Relaxed surfaces of AlSc3N4 (R-3m)

Miller indices refer to the conventional cell with roughly a = 3.1 Å, c = 29.7 Å. A slab's termination, or an adsorbate's site, needn't be the most stable one. Unless it was free, the lattice is the bulk crystal's, which may come from another functional.

A (01-18) slab (4 Al, 16 N and 12 Sc atoms), relaxed in r2SCAN:
32
Lattice="3.1107 0 0 0 12.4073 0 0 0 21.6505" pbc="T T F"
Sc 1.555 1.542 7.477
N 0 3.144 7.505
Sc 1.555 10.715 7.505
N 0 12.327 7.477
Sc 1.555 4.751 7.582
N 0 9.104 7.59
N 0 6.307 7.694
Al 1.555 7.682 7.802
N 1.555 1.544 9.651
Sc 0 3.14 9.696
N 1.555 10.778 9.699
Sc 0 12.361 9.666
N 1.555 4.743 9.774
Al 0 6.156 9.778
N 1.555 7.603 9.772
Sc 0 9.205 9.756
Sc 1.555 1.571 11.894
N 0 3.174 11.878
Al 1.555 4.621 11.873
N 0 6.033 11.877
Sc 1.555 7.637 11.955
N 0 9.232 11.999
Sc 1.555 10.823 11.984
N 0 12.405 11.952
Al 0 3.094 13.848
N 1.555 4.469 13.956
Sc 0 0.062 14.146
N 1.555 1.673 14.06
Sc 0 6.025 14.068
N 1.555 7.632 14.145
Sc 0 9.234 14.174
N 1.555 10.857 14.173

A (01-18) slab with H added as an adsorbate (8 Al, 1 H, 32 N and 24 Sc atoms), relaxed in r2SCAN with the first 32 atoms held:
65
Lattice="6.2214 0 0 0 12.4073 0 0 0 21.6505" pbc="T T F"
Sc 1.555 1.542 6.227
Sc 4.666 1.542 6.227
N 0 12.327 6.227
N 3.111 12.327 6.227
N 0 3.144 6.255
N 3.111 3.144 6.255
Sc 1.555 4.751 6.332
Sc 4.666 4.751 6.332
N 0 9.104 6.34
N 3.111 9.104 6.34
Sc 1.555 10.715 6.255
Sc 4.666 10.715 6.255
N 0 6.307 6.444
N 3.111 6.307 6.444
Al 1.555 7.682 6.552
Al 4.666 7.682 6.552
N 1.555 1.544 8.401
N 4.666 1.544 8.401
Sc 0 3.14 8.446
Sc 3.111 3.14 8.446
N 1.555 10.778 8.449
N 4.666 10.778 8.449
Sc 0 12.361 8.416
Sc 3.111 12.361 8.416
N 1.555 4.743 8.524
N 4.666 4.743 8.524
Al 0 6.156 8.528
Al 3.111 6.156 8.528
N 1.555 7.603 8.522
N 4.666 7.603 8.522
Sc 0 9.205 8.506
Sc 3.111 9.205 8.506
Sc 1.555 1.568 10.613
Sc 4.665 1.556 10.626
N 0.009 3.172 10.634
N 3.102 3.173 10.633
Al 1.556 4.625 10.615
Al 4.667 4.656 10.589
N 0 6.03 10.625
N 3.111 6.03 10.625
N 0.008 0.01 10.726
N 3.102 0.01 10.725
Sc 1.555 7.65 10.686
Sc 4.666 7.654 10.691
Sc 1.555 10.817 10.711
Sc 4.666 10.806 10.692
N 3.112 9.229 10.75
N 6.22 9.23 10.75
Al 3.195 3.163 12.562
Al 6.14 3.161 12.563
N 1.557 4.463 12.722
N 4.667 4.498 12.687
N 4.662 1.708 12.825
Sc 0.006 6.057 12.807
Sc 3.105 6.057 12.807
N 1.55 1.707 12.925
N 1.555 7.634 12.895
N 4.666 7.634 12.903
Sc 0.002 9.222 12.908
Sc 3.107 9.222 12.908
N 1.554 10.865 12.936
N 4.665 10.862 12.928
Sc 3.147 12.39 12.865
Sc 6.181 12.389 12.866
H 1.557 1.923 13.927

A (01-18) slab (8 Al, 32 N and 24 Sc atoms), relaxed in HSE06+D4 with the first 32 atoms held:
64
Lattice="6.2214 0 0 0 12.4073 0 0 0 21.6505" pbc="T T F"
Sc 1.555 1.542 6.227
Sc 4.666 1.542 6.227
N 0 12.327 6.227
N 3.111 12.327 6.227
N 0 3.144 6.255
N 3.111 3.144 6.255
Sc 1.555 4.751 6.332
Sc 4.666 4.751 6.332
N 0 9.104 6.34
N 3.111 9.104 6.34
Sc 1.555 10.715 6.255
Sc 4.666 10.715 6.255
N 0 6.307 6.444
N 3.111 6.307 6.444
Al 1.555 7.682 6.552
Al 4.666 7.682 6.552
N 1.555 1.544 8.401
N 4.666 1.544 8.401
Sc 0 3.14 8.446
Sc 3.111 3.14 8.446
N 1.555 10.778 8.449
N 4.666 10.778 8.449
Sc 0 12.361 8.416
Sc 3.111 12.361 8.416
N 1.555 4.743 8.524
N 4.666 4.743 8.524
Al 0 6.156 8.528
Al 3.111 6.156 8.528
N 1.555 7.603 8.522
N 4.666 7.603 8.522
Sc 0 9.205 8.506
Sc 3.111 9.205 8.506
Sc 1.555 1.568 10.611
Sc 4.666 1.568 10.611
N 0 3.163 10.591
N 3.111 3.163 10.591
Al 1.555 4.622 10.586
Al 4.666 4.622 10.586
N 0 6.043 10.595
N 3.111 6.043 10.595
Sc 1.555 7.637 10.669
Sc 4.666 7.637 10.669
N 0 9.233 10.711
N 3.111 9.233 10.711
Sc 1.555 10.822 10.696
Sc 4.666 10.822 10.696
N 0 12.403 10.664
N 3.111 12.403 10.664
Al 0 3.093 12.54
Al 3.111 3.093 12.54
N 1.555 4.474 12.651
N 4.666 4.474 12.651
Sc 0 0.057 12.836
Sc 3.111 0.057 12.836
N 1.555 1.663 12.758
N 4.666 1.663 12.758
Sc 0 6.026 12.755
Sc 3.111 6.026 12.755
N 1.555 7.632 12.84
N 4.666 7.632 12.84
Sc 0 9.233 12.864
Sc 3.111 9.233 12.864
N 1.555 10.853 12.868
N 4.666 10.853 12.868

A (01-18) slab with H added as an adsorbate (8 Al, 1 H, 32 N and 24 Sc atoms), relaxed in HSE06+D4 with the first 32 atoms held:
65
Lattice="6.2214 0 0 0 12.4073 0 0 0 21.6505" pbc="T T F"
Sc 1.555 1.542 6.227
Sc 4.666 1.542 6.227
N 0 12.327 6.227
N 3.111 12.327 6.227
N 0 3.144 6.255
N 3.111 3.144 6.255
Sc 1.555 4.751 6.332
Sc 4.666 4.751 6.332
N 0 9.104 6.34
N 3.111 9.104 6.34
Sc 1.555 10.715 6.255
Sc 4.666 10.715 6.255
N 0 6.307 6.444
N 3.111 6.307 6.444
Al 1.555 7.682 6.552
Al 4.666 7.682 6.552
N 1.555 1.544 8.401
N 4.666 1.544 8.401
Sc 0 3.14 8.446
Sc 3.111 3.14 8.446
N 1.555 10.778 8.449
N 4.666 10.778 8.449
Sc 0 12.361 8.416
Sc 3.111 12.361 8.416
N 1.555 4.743 8.524
N 4.666 4.743 8.524
Al 0 6.156 8.528
Al 3.111 6.156 8.528
N 1.555 7.603 8.522
N 4.666 7.603 8.522
Sc 0 9.205 8.506
Sc 3.111 9.205 8.506
Sc 4.667 1.55 10.593
Sc 1.556 1.564 10.588
N 0.009 3.161 10.593
N 3.103 3.161 10.594
Al 1.554 4.625 10.578
Al 4.665 4.662 10.552
N 0 6.038 10.594
N 3.11 6.037 10.594
N 0.009 0.008 10.688
N 3.103 0.009 10.689
Sc 1.555 7.652 10.65
Sc 4.666 7.657 10.656
N 3.112 9.229 10.713
N 6.22 9.229 10.713
Sc 1.556 10.816 10.672
Sc 4.667 10.804 10.656
Al 3.2 3.164 12.502
Al 6.13 3.165 12.5
N 4.666 4.502 12.627
N 1.554 4.458 12.666
Sc 0.005 6.06 12.744
Sc 3.104 6.059 12.744
N 4.67 1.704 12.773
N 1.555 7.628 12.84
N 4.665 7.629 12.848
Sc 0.003 9.222 12.848
Sc 3.108 9.221 12.848
Sc 3.15 12.383 12.808
Sc 6.184 12.383 12.807
N 1.559 1.686 12.867
N 1.557 10.858 12.88
N 4.668 10.858 12.872
H 1.554 1.944 13.856
